Relaxed surfaces of Os4AlSi3 (Im-3m)

Miller indices refer to the conventional cell with roughly a = 5.9 Å. A slab's termination, or an adsorbate's site, needn't be the most stable one. Unless it was free, the lattice is the bulk crystal's, which may come from another functional.

A (110) slab (3 Al, 12 Os and 9 Si atoms), relaxed in PBEsol with the first 8 atoms held:
24
Lattice="5.098 0 0 -1.6993 4.8064 0 0 0 24.7862" pbc="T T F"
Os 0.85 1.202 11.352
Si 3.399 1.202 11.352
Si 0 3.605 11.352
Os 2.549 3.605 11.352
Al 0 0 13.434
Os 2.549 0 13.434
Os -0.85 2.403 13.434
Si 1.699 2.403 13.434
Os 0.81 1.146 7.242
Si 3.328 1.252 7.176
Si 0.071 3.555 7.176
Os 2.588 3.66 7.242
Si 0 0 9.248
Al 1.699 2.403 9.243
Os 2.549 0 9.315
Os -0.85 2.403 9.315
Os 0.862 1.22 15.48
Si 3.41 1.194 15.523
Si -0.011 3.613 15.523
Os 2.536 3.587 15.48
Os 2.549 0 17.477
Os -0.85 2.403 17.477
Si 0 0 17.637
Al 1.699 2.403 17.819

A (100) slab (4 Al, 16 Os and 12 Si atoms), relaxed in PBEsol with the first 12 atoms held:
32
Lattice="5.8866 0 0 0 5.8866 0 0 0 26.1533" pbc="T T F"
Os 1.472 1.472 11.605
Os 4.415 1.472 11.605
Os 1.472 4.415 11.605
Os 4.415 4.415 11.605
Al 0 0 13.077
Si 2.943 0 13.077
Si 0 2.943 13.077
Si 2.943 2.943 13.077
Os 1.472 1.472 14.548
Os 4.415 1.472 14.548
Os 1.472 4.415 14.548
Os 4.415 4.415 14.548
Al 0 0 7.279
Si 2.943 2.943 7.549
Os 1.454 1.454 8.715
Os 4.432 1.454 8.715
Os 1.454 4.432 8.715
Os 4.432 4.432 8.715
Si 2.943 0 9.984
Si 0 2.943 9.984
Si 0 0 10.164
Al 2.943 2.943 10.161
Si 2.943 0 15.992
Si 0 2.943 15.992
Si 0 0 16.111
Al 2.943 2.943 16.126
Os 1.438 1.438 17.444
Os 4.449 1.438 17.444
Os 1.438 4.449 17.444
Os 4.449 4.449 17.444
Si 2.943 0 18.642
Si 0 2.943 18.642

A (211) slab (5 Al, 20 Os and 15 Si atoms), relaxed in PBEsol:
40
Lattice="5.098 0 0 0 8.325 0 0 0 26.3961" pbc="T T F"
Si 4.931 6.293 7.283
Os 2.444 6.149 7.439
Al 3.393 0.065 8.218
Os 0.846 4.203 8.443
Si 3.459 4.153 8.423
Os 0.844 8.265 8.527
Si 1.661 2.092 9.425
Os 4.176 2.09 9.568
Si 1.66 6.236 9.666
Os 4.244 6.262 9.675
Si 5.097 0.011 10.804
Os 2.537 4.217 10.842
Al 5.085 4.155 10.795
Os 2.581 8.268 10.82
Os 0.915 2.075 11.933
Si 3.399 2.074 11.924
Si 3.39 6.245 12.006
Os 0.786 6.241 12.063
Al 1.699 0.015 13.198
Os 4.248 0.107 13.198
Si 1.699 4.139 13.198
Os 4.248 4.051 13.198
Os 2.613 6.241 14.333
Si 0.009 6.245 14.39
Si 0 2.074 14.472
Os 2.484 2.075 14.463
Si 3.399 0.011 15.592
Os 0.861 4.217 15.554
Al 3.412 4.155 15.601
Os 0.818 8.268 15.576
Si 1.738 6.236 16.73
Os 4.253 6.262 16.721
Os 4.321 2.09 16.828
Si 1.738 2.092 16.971
Os 2.554 8.265 17.869
Os 2.552 4.203 17.953
Si 5.037 4.153 17.973
Al 0.006 0.065 18.178
Os 0.954 6.149 18.958
Si 3.565 6.293 19.113

A (321) slab (7 Al, 28 Os and 21 Si atoms), relaxed in PBEsol with the first 24 atoms held:
56
Lattice="5.098 0 0 -1.6993 12.7166 0 0 0 26.1795" pbc="T T F"
Si 1.699 4.996 11.123
Os 4.248 4.996 11.123
Os 0.85 11.354 11.123
Si 3.399 11.354 11.123
Al 0 2.725 11.91
Os 2.549 2.725 11.91
Os -0.85 9.083 11.91
Si 1.699 9.083 11.91
Os 0.85 0.454 12.696
Si 3.399 0.454 12.696
Si 0 6.812 12.696
Os 2.549 6.812 12.696
Os 0.85 4.542 13.483
Si 3.399 4.542 13.483
Al 0 10.9 13.483
Os 2.549 10.9 13.483
Si 1.699 2.271 14.27
Os 4.248 2.271 14.27
Os 0.85 8.629 14.27
Si 3.399 8.629 14.27
Si 0 0 15.056
Os 2.549 0 15.056
Os -0.85 6.358 15.056
Al 1.699 6.358 15.056
Si 3.246 9.973 7.289
Os 0.762 9.803 7.409
Si 1.77 7.637 8.006
Os -0.846 7.714 8.036
Al 1.697 11.894 8.59
Si -0.082 5.456 8.72
Os 2.505 5.403 8.827
Os -0.853 11.681 8.865
Si 3.466 3.155 9.53
Os 0.892 3.268 9.584
Si -0.043 9.49 9.609
Os 2.492 9.528 9.647
Si 1.693 0.963 10.133
Os 4.228 0.916 10.3
Al 3.375 7.246 10.33
Os 0.829 7.253 10.393
Os -0.846 10.441 15.807
Si 1.703 10.48 15.839
Os 2.561 4.079 15.867
Si 0.003 4.054 16.04
Os 0.844 1.755 16.521
Os 2.59 8.236 16.537
Si 0.038 8.194 16.567
Al 3.392 1.861 16.85
Os 2.555 12.225 17.319
Si 3.334 5.904 17.384
Os 0.858 5.987 17.388
Si 0.006 12.279 17.473
Os 0.854 9.972 18.071
Al 3.404 10.074 18.407
Os -0.766 7.705 18.732
Si 1.852 7.828 18.907
